Relaxed structures: Fm-3m AgCl(110) on R-3 CaSnO3(10-14)

2 cells of AgCl(110) on 1 of CaSnO3(10-14), with [001] along [1-210]; the film is strained by +4.6% and +0.0% in the plane and −4.0% along its normal. The learned potential PET-MAD placed the film on the substrate, for up to three pairs of terminations. DFT then relaxed up to 6 Å on each side of the interface, with the rest of the substrate held and the rest of the film rigid, and the same atoms of each slab alone.

The interface (24 Ag, 14 Ca, 24 Cl, 42 O and 14 Sn atoms), relaxed in r2SCAN+rVV10:
118
Lattice="5.5036 0 0 0 8.1387 0 0 0 56" pbc="T T F"
O 3.832 0.21 6.79
O 5.064 5.6 7.415
O 0.91 1.284 7.5
Sn 5.427 7.565 7.76
Ca 5.488 3.33 7.871
Ca 2.918 5.326 8.175
Sn 2.73 0.902 8.312
O 3.362 2.914 8.512
O 1.753 7.175 8.643
O 4.33 8.088 9.409
O 1.128 4.163 9.64
O 2.09 1.298 10.315
O 3.705 5.09 10.367
Sn 2.743 3.206 10.582
Ca 2.737 7.132 10.848
Ca 0.01 0.783 11.114
Sn 0.004 4.688 11.292
O 4.544 2.817 11.501
O 0.659 6.604 11.606
O 1.628 3.708 12.252
O 3.876 7.909 12.633
O 4.838 5.008 13.292
O 0.962 0.671 13.354
Sn 0 6.93 13.583
Ca 0 2.704 13.78
Ca 2.752 4.496 14.083
Sn 2.752 0.269 14.279
O 1.79 6.528 14.508
O 3.418 2.191 14.57
O 4.379 7.429 15.229
O 1.124 3.492 15.61
O 2.086 0.591 16.27
O 3.713 4.393 16.331
Sn 2.752 2.513 16.561
Ca 2.752 6.425 16.757
Ca 0 0.079 17.06
Sn 0 3.991 17.256
O 4.542 2.111 17.486
O 0.666 5.913 17.548
O 1.628 3.012 18.207
O 3.876 7.213 18.588
O 4.838 4.312 19.248
O 0.962 8.114 19.309
Sn 0 6.234 19.539
Ca 0 2.008 19.735
Ca 2.752 3.8 20.038
Sn 2.752 7.713 20.234
O 3.418 1.496 20.525
O 1.79 5.833 20.464
O 4.379 6.734 21.185
O 1.124 2.796 21.566
O 2.097 8.046 22.219
O 3.709 3.691 22.284
Sn 2.752 1.824 22.523
Ca 2.75 5.722 22.712
Ca 0.008 7.542 22.961
Sn 0 3.306 23.207
O 4.554 1.428 23.441
O 0.631 5.233 23.432
O 1.637 2.356 24.18
O 3.925 6.588 24.444
O 4.835 3.628 25.209
O 0.999 7.477 25.216
Sn 0.021 5.582 25.427
Ca 5.462 1.272 25.649
Ca 2.762 3.15 26.011
O 1.849 5.16 26.148
Sn 2.793 7.009 26.091
O 3.347 0.813 26.431
O 4.385 6.117 27.009
Cl 0.915 2.425 28.109
Ag 3.727 1.247 28.551
Cl 1.709 6.845 28.696
Ag 4.525 6.047 29.21
Ag 1.214 4.405 30.012
Cl 3.842 3.74 30.129
Ag 1.54 0.615 30.354
Cl 4.361 0.112 30.704
Ag 4.165 6.018 32.139
Cl 1.287 2.3 32.245
Cl 1.419 6.155 32.216
Ag 4.031 2.234 32.379
Ag 1.362 0.176 34.138
Cl 4.114 0.176 34.138
Ag 1.362 4.245 34.138
Cl 4.114 4.245 34.138
Cl 1.362 2.21 36.005
Ag 4.114 2.21 36.005
Cl 1.362 6.28 36.005
Ag 4.114 6.28 36.005
Ag 1.362 0.176 37.872
Cl 4.114 0.176 37.872
Ag 1.362 4.245 37.872
Cl 4.114 4.245 37.872
Cl 1.362 2.21 39.739
Ag 4.114 2.21 39.739
Cl 1.362 6.28 39.739
Ag 4.114 6.28 39.739
Ag 1.362 0.176 41.606
Cl 4.114 0.176 41.606
Ag 1.362 4.245 41.606
Cl 4.114 4.245 41.606
Cl 1.362 2.21 43.473
Ag 4.114 2.21 43.473
Cl 1.362 6.28 43.473
Ag 4.114 6.28 43.473
Ag 1.349 0.169 45.292
Ag 1.349 4.238 45.292
Cl 4.113 0.177 45.382
Cl 4.113 4.247 45.382
Cl 1.383 2.205 47.163
Cl 1.383 6.274 47.163
Ag 4.137 2.202 47.403
Ag 4.137 6.271 47.403
Ag 1.408 0.166 48.833
Ag 1.408 4.235 48.833
Cl 4.148 0.172 49.192
Cl 4.148 4.241 49.192

The strained slab of Fm-3m AgCl(110) alone (24 Ag and 24 Cl atoms), relaxed in r2SCAN+rVV10:
48
Lattice="5.5036 0 0 0 8.1387 0 0 0 34.56" pbc="T T F"
Cl 1.91 2.224 6.902
Cl 0.876 6.269 6.87
Ag 4.916 2.229 7.446
Ag 3.339 6.287 7.478
Ag 1.386 0.176 8.58
Ag 1.386 4.261 8.638
Cl 4.155 0.189 8.953
Cl 4.151 4.265 8.964
Cl 1.365 2.254 10.713
Cl 1.429 6.329 10.71
Ag 4.098 2.229 10.811
Ag 4.178 6.306 10.816
Ag 1.418 0.213 12.636
Cl 4.17 0.213 12.636
Ag 1.418 4.283 12.636
Cl 4.17 4.283 12.636
Cl 1.418 2.248 14.503
Ag 4.17 2.248 14.503
Cl 1.418 6.317 14.503
Ag 4.17 6.317 14.503
Ag 1.418 0.213 16.37
Cl 4.17 0.213 16.37
Ag 1.418 4.283 16.37
Cl 4.17 4.283 16.37
Cl 1.418 2.248 18.237
Ag 4.17 2.248 18.237
Cl 1.418 6.317 18.237
Ag 4.17 6.317 18.237
Ag 1.418 0.213 20.104
Cl 4.17 0.213 20.104
Ag 1.418 4.283 20.104
Cl 4.17 4.283 20.104
Cl 1.418 2.248 21.971
Ag 4.17 2.248 21.971
Cl 1.418 6.317 21.971
Ag 4.17 6.317 21.971
Ag 1.405 0.206 23.79
Ag 1.405 4.276 23.79
Cl 4.169 0.215 23.881
Cl 4.169 4.284 23.881
Cl 1.439 2.243 25.661
Cl 1.439 6.312 25.661
Ag 4.193 2.24 25.901
Ag 4.193 6.309 25.901
Ag 1.464 0.204 27.331
Ag 1.464 4.273 27.331
Cl 4.204 0.209 27.69
Cl 4.204 4.278 27.69
